Relaxed structures: P63mc GaN(11-20) on I41/amd In2S3(001)

2 cells of GaN(11-20) on 1 of In2S3(001), with [1-10-1] along [010]; the film is strained by +4.3% and −2.0% in the plane and −0.2% along its normal. The learned potential PET-MAD placed the film on the substrate, for up to three pairs of terminations. DFT then relaxed up to 6 Å on each side of the interface, with the rest of the substrate held and the rest of the film rigid, and the same atoms of each slab alone.

The interface (48 Ga, 24 In, 48 N and 36 S atoms), relaxed in r2SCAN+rVV10:
156
Lattice="7.6427 0 0 0 7.6427 0 0 0 56" pbc="T T F"
S 2.119 3.824 7.256
S 5.523 3.818 7.259
S 5.576 0 7.696
S 2.061 7.64 7.695
In 3.817 1.911 7.821
In 3.82 5.731 7.819
In -0.001 3.821 8.588
In 1.831 0 10.233
In 5.814 0.002 10.233
S 0.002 1.899 10.239
S 7.642 5.744 10.238
S 3.823 1.803 10.345
S 3.821 5.841 10.345
In 3.821 3.821 11.724
S 1.841 0 12.793
S 5.802 0 12.793
In 0 1.763 12.925
In 0 5.88 12.925
S 1.741 3.821 13.068
S 5.902 3.821 13.068
S 0 2.08 15.546
S 0 5.562 15.546
In 2.058 3.821 15.689
In 5.584 3.821 15.689
S 3.821 1.98 15.822
S 3.821 5.662 15.822
In 0 0 16.89
S 1.961 3.821 18.339
S 5.682 3.821 18.339
S 1.961 0 18.398
S 5.682 0 18.398
In 3.821 1.911 18.368
In 3.821 5.732 18.368
In 0 3.821 19.846
S 3.821 1.841 20.915
S 3.821 5.802 20.915
In 2.058 0 21.047
In 5.584 0 21.047
S 0 1.741 21.19
S 0 5.902 21.19
S 1.741 0 23.668
S 5.902 0 23.668
In 0 2.058 23.811
In 0 5.584 23.811
S 1.841 3.821 23.944
S 5.802 3.821 23.944
In 3.821 0.008 25.056
S 7.641 1.983 26.463
In 1.921 3.817 26.47
In 5.742 3.823 26.469
S 0.01 5.651 26.462
S 3.834 1.998 26.565
S 3.828 5.653 26.557
In 7.612 7.635 27.977
S 1.981 3.776 29.089
S 5.607 3.821 29.089
S 2.072 0.027 29.157
S 5.561 7.58 29.232
In 3.793 2.02 29.295
In 3.84 5.638 29.267
N 3.931 1.395 31.368
N 7.151 2.027 31.382
Ga 6.569 3.802 31.413
N 0.088 5.267 31.376
N 3.301 5.843 31.363
Ga 5.785 0.767 31.465
Ga 1.807 4.597 31.456
Ga 2.593 7.632 31.481
N 1.397 0.133 32.938
Ga 0.628 1.917 32.897
Ga 3.823 2.586 32.899
N 2.045 3.334 32.896
N 5.246 3.959 32.87
Ga 4.482 5.723 32.9
Ga 7.612 6.368 32.904
N 5.844 7.156 32.921
Ga 2.552 0.01 34.518
Ga 5.732 0.655 34.514
N 3.951 1.438 34.487
N 7.155 2.051 34.515
Ga 6.371 3.826 34.494
Ga 1.904 4.471 34.505
N 0.126 5.25 34.515
N 3.333 5.871 34.485
N 1.416 0.142 36.085
Ga 0.635 1.923 36.087
Ga 3.822 2.557 36.081
N 2.044 3.338 36.078
N 5.237 3.963 36.073
Ga 4.454 5.741 36.08
Ga 7.64 6.376 36.087
N 5.859 7.159 36.083
Ga 2.543 0.012 37.666
Ga 5.733 0.645 37.666
N 3.952 1.428 37.666
N 7.149 2.054 37.665
Ga 6.364 3.833 37.666
Ga 1.912 4.466 37.666
N 0.131 5.249 37.666
N 3.328 5.875 37.665
N 1.417 0.143 39.253
Ga 0.632 1.923 39.254
Ga 3.822 2.555 39.254
N 2.042 3.338 39.254
N 5.239 3.964 39.253
Ga 4.453 5.744 39.254
Ga 0.001 6.377 39.254
N 5.863 7.16 39.254
Ga 2.543 0.012 40.842
Ga 5.733 0.645 40.842
N 3.952 1.428 40.842
N 7.149 2.054 40.842
Ga 6.364 3.833 40.842
Ga 1.912 4.466 40.842
N 0.131 5.249 40.842
N 3.328 5.875 40.842
N 1.417 0.143 42.429
Ga 0.632 1.923 42.43
Ga 3.822 2.555 42.43
N 2.042 3.338 42.43
N 5.239 3.964 42.429
Ga 4.453 5.744 42.43
Ga 0.001 6.377 42.43
N 5.863 7.16 42.43
Ga 2.543 0.012 44.018
Ga 5.733 0.645 44.018
N 3.952 1.428 44.018
N 7.149 2.054 44.017
Ga 6.364 3.833 44.018
Ga 1.912 4.466 44.018
N 0.131 5.249 44.018
N 3.328 5.875 44.017
N 1.426 0.141 45.606
Ga 0.641 1.923 45.581
Ga 3.822 2.564 45.581
N 2.04 3.349 45.606
N 5.248 3.962 45.606
Ga 4.463 5.744 45.581
Ga 0 6.385 45.581
N 5.861 7.171 45.606
Ga 5.716 0.657 47.23
N 3.949 1.425 47.199
N 7.145 2.051 47.199
Ga 6.376 3.817 47.232
Ga 1.895 4.478 47.23
N 0.128 5.246 47.199
N 3.324 5.872 47.199
Ga 2.555 7.639 47.232
Ga 0.869 1.887 48.545
Ga 3.785 2.791 48.546
Ga 4.69 5.708 48.545
Ga 7.606 6.612 48.546
N 1.387 0.119 48.758
N 2.018 3.312 48.759
N 5.209 3.941 48.758
N 5.84 7.134 48.759

The strained slab of P63mc GaN(11-20) alone (48 Ga and 48 N atoms), relaxed in r2SCAN+rVV10:
96
Lattice="7.6427 0 0 0 7.6427 0 0 0 30.72" pbc="T T F"
N 3.932 1.397 6.652
N 7.118 2.032 6.652
N 0.111 5.218 6.652
N 3.297 5.853 6.652
Ga 5.698 0.875 6.856
Ga 6.597 3.798 6.856
Ga 1.877 4.697 6.856
Ga 2.775 7.62 6.856
N 1.409 0.138 8.21
Ga 0.641 1.905 8.175
Ga 3.805 2.562 8.176
N 2.038 3.33 8.21
N 5.23 3.959 8.21
Ga 4.462 5.727 8.175
Ga 7.627 6.384 8.175
N 5.859 7.152 8.21
Ga 2.548 0.009 9.823
Ga 5.73 0.648 9.823
N 3.95 1.435 9.806
N 7.157 2.05 9.806
Ga 6.37 3.83 9.823
Ga 1.909 4.47 9.823
N 0.129 5.257 9.806
N 3.336 5.871 9.806
N 1.414 0.142 11.393
Ga 0.632 1.921 11.387
Ga 3.821 2.553 11.388
N 2.042 3.335 11.393
N 5.235 3.963 11.393
Ga 4.453 5.743 11.387
Ga 0 6.374 11.388
N 5.863 7.157 11.393
Ga 2.543 0.011 12.975
Ga 5.734 0.644 12.975
N 3.953 1.427 12.975
N 7.15 2.053 12.974
Ga 6.364 3.833 12.975
Ga 1.912 4.466 12.975
N 0.131 5.249 12.975
N 3.328 5.874 12.974
N 1.417 0.142 14.562
Ga 0.632 1.922 14.563
Ga 3.823 2.555 14.563
N 2.042 3.338 14.563
N 5.239 3.964 14.562
Ga 4.454 5.743 14.563
Ga 0.001 6.376 14.563
N 5.863 7.159 14.563
Ga 2.543 0.011 16.151
Ga 5.734 0.644 16.151
N 3.953 1.427 16.151
N 7.15 2.053 16.151
Ga 6.364 3.833 16.151
Ga 1.912 4.466 16.151
N 0.131 5.249 16.151
N 3.328 5.874 16.151
N 1.417 0.142 17.738
Ga 0.632 1.922 17.739
Ga 3.823 2.555 17.739
N 2.042 3.338 17.739
N 5.239 3.964 17.738
Ga 4.454 5.743 17.739
Ga 0.001 6.376 17.739
N 5.863 7.159 17.739
Ga 2.543 0.011 19.327
Ga 5.734 0.644 19.327
N 3.953 1.427 19.327
N 7.15 2.053 19.326
Ga 6.364 3.833 19.327
Ga 1.912 4.466 19.327
N 0.131 5.249 19.327
N 3.328 5.874 19.326
N 1.427 0.14 20.915
Ga 0.642 1.922 20.89
Ga 3.822 2.563 20.89
N 2.04 3.349 20.915
N 5.248 3.962 20.915
Ga 4.463 5.744 20.89
Ga 0.001 6.385 20.89
N 5.862 7.17 20.915
Ga 5.716 0.656 22.539
N 3.95 1.425 22.508
N 7.146 2.051 22.508
Ga 6.377 3.817 22.541
Ga 1.895 4.477 22.539
N 0.128 5.246 22.508
N 3.324 5.872 22.508
Ga 2.555 7.638 22.541
Ga 0.87 1.886 23.854
Ga 3.786 2.79 23.855
Ga 4.691 5.708 23.854
Ga 7.607 6.612 23.855
N 1.388 0.119 24.067
N 2.019 3.312 24.068
N 5.209 3.94 24.067
N 5.84 7.133 24.068
